Relaxed structures: Mn2Cl2BrI

A uniaxial stress strained Mn2Cl2BrI along [0001]. Positive strain is tensile. Indices refer to the conventional cell of the ordered crystal (R3m). The atoms and the rest of the lattice relaxed, so that the only stress is the imposed one.

Mn2Cl2BrI (R3m), spin-polarized, relaxed in rev-vdW-DF2 (VASP):
{"group": "R3m", "cell": {"a": 3.834, "c": 36.706}, "sites": [["Br", "3a", 0, 0, 0.3758], ["Cl", "3a", 0, 0, 0.6321], ["Cl", "3a", 0, 0, 0.7929], ["I", "3a", 0, 0, 0.2102], ["Mn", "3a", 0, 0, 0.0011], ["Mn", "3a", 0, 0, 0.4948]]}

Mn2Cl2BrI (R3m), -0.5% uniaxial strain along [0001], spin-polarized, relaxed in r2SCAN+rVV10 (VASP):
{"group": "R3m", "cell": {"a": 3.851, "c": 36.628}, "sites": [["Br", "3a", 0, 0, 0.6242], ["Cl", "3a", 0, 0, 0.2072], ["Cl", "3a", 0, 0, 0.3677], ["I", "3a", 0, 0, 0.7899], ["Mn", "3a", 0, 0, 0.5053], ["Mn", "3a", 0, 0, 0.9989]]}

Mn2Cl2BrI (R3m), -0.5% uniaxial strain along [0001], spin-polarized, relaxed in rev-vdW-DF2 (VASP):
{"group": "R3m", "cell": {"a": 3.836, "c": 36.522}, "sites": [["Br", "3a", 0, 0, 0.376], ["Cl", "3a", 0, 0, 0.632], ["Cl", "3a", 0, 0, 0.7928], ["I", "3a", 0, 0, 0.2103], ["Mn", "3a", 0, 0, 0.0011], ["Mn", "3a", 0, 0, 0.4947]]}

Mn2Cl2BrI (R3m), +0.5% uniaxial strain along [0001], spin-polarized, relaxed in r2SCAN+rVV10 (VASP):
{"group": "R3m", "cell": {"a": 3.847, "c": 36.996}, "sites": [["Br", "3a", 0, 0, 0.6244], ["Cl", "3a", 0, 0, 0.207], ["Cl", "3a", 0, 0, 0.3673], ["I", "3a", 0, 0, 0.7903], ["Mn", "3a", 0, 0, 0.5054], ["Mn", "3a", 0, 0, 0.9987]]}

Mn2Cl2BrI (R3m), +0.5% uniaxial strain along [0001], spin-polarized, relaxed in rev-vdW-DF2 (VASP):
{"group": "R3m", "cell": {"a": 3.832, "c": 36.889}, "sites": [["Br", "3a", 0, 0, 0.6243], ["Cl", "3a", 0, 0, 0.2069], ["Cl", "3a", 0, 0, 0.3678], ["I", "3a", 0, 0, 0.79], ["Mn", "3a", 0, 0, 0.5052], ["Mn", "3a", 0, 0, 0.9989]]}

Mn2Cl2BrI (R3m), +1% uniaxial strain along [0001], spin-polarized, relaxed in r2SCAN+rVV10 (VASP):
{"group": "R3m", "cell": {"a": 3.845, "c": 37.18}, "sites": [["Br", "3a", 0, 0, 0.6246], ["Cl", "3a", 0, 0, 0.2068], ["Cl", "3a", 0, 0, 0.3673], ["I", "3a", 0, 0, 0.7904], ["Mn", "3a", 0, 0, 0.5053], ["Mn", "3a", 0, 0, 0.9988]]}

Mn2Cl2BrI (R3m), +1% uniaxial strain along [0001], spin-polarized, relaxed in rev-vdW-DF2 (VASP):
{"group": "R3m", "cell": {"a": 3.83, "c": 37.073}, "sites": [["Br", "3a", 0, 0, 0.3756], ["Cl", "3a", 0, 0, 0.6324], ["Cl", "3a", 0, 0, 0.7932], ["I", "3a", 0, 0, 0.2098], ["Mn", "3a", 0, 0, 0.0011], ["Mn", "3a", 0, 0, 0.4948]]}

Mn2Cl2BrI (R3m), +1% uniaxial strain along [0001], other dimensions held, spin-polarized, relaxed in r2SCAN+rVV10 (VASP):
{"group": "R3m", "cell": {"a": 3.849, "c": 37.18}, "sites": [["Br", "3a", 0, 0, 0.3754], ["Cl", "3a", 0, 0, 0.6328], ["Cl", "3a", 0, 0, 0.7932], ["I", "3a", 0, 0, 0.2095], ["Mn", "3a", 0, 0, 0.0012], ["Mn", "3a", 0, 0, 0.4947]]}

Mn2Cl2BrI (R3m), +1% uniaxial strain along [0001], other dimensions held, spin-polarized, relaxed in rev-vdW-DF2 (VASP):
{"group": "R3m", "cell": {"a": 3.834, "c": 37.073}, "sites": [["Br", "3a", 0, 0, 0.6244], ["Cl", "3a", 0, 0, 0.2068], ["Cl", "3a", 0, 0, 0.3676], ["I", "3a", 0, 0, 0.7902], ["Mn", "3a", 0, 0, 0.5052], ["Mn", "3a", 0, 0, 0.9989]]}
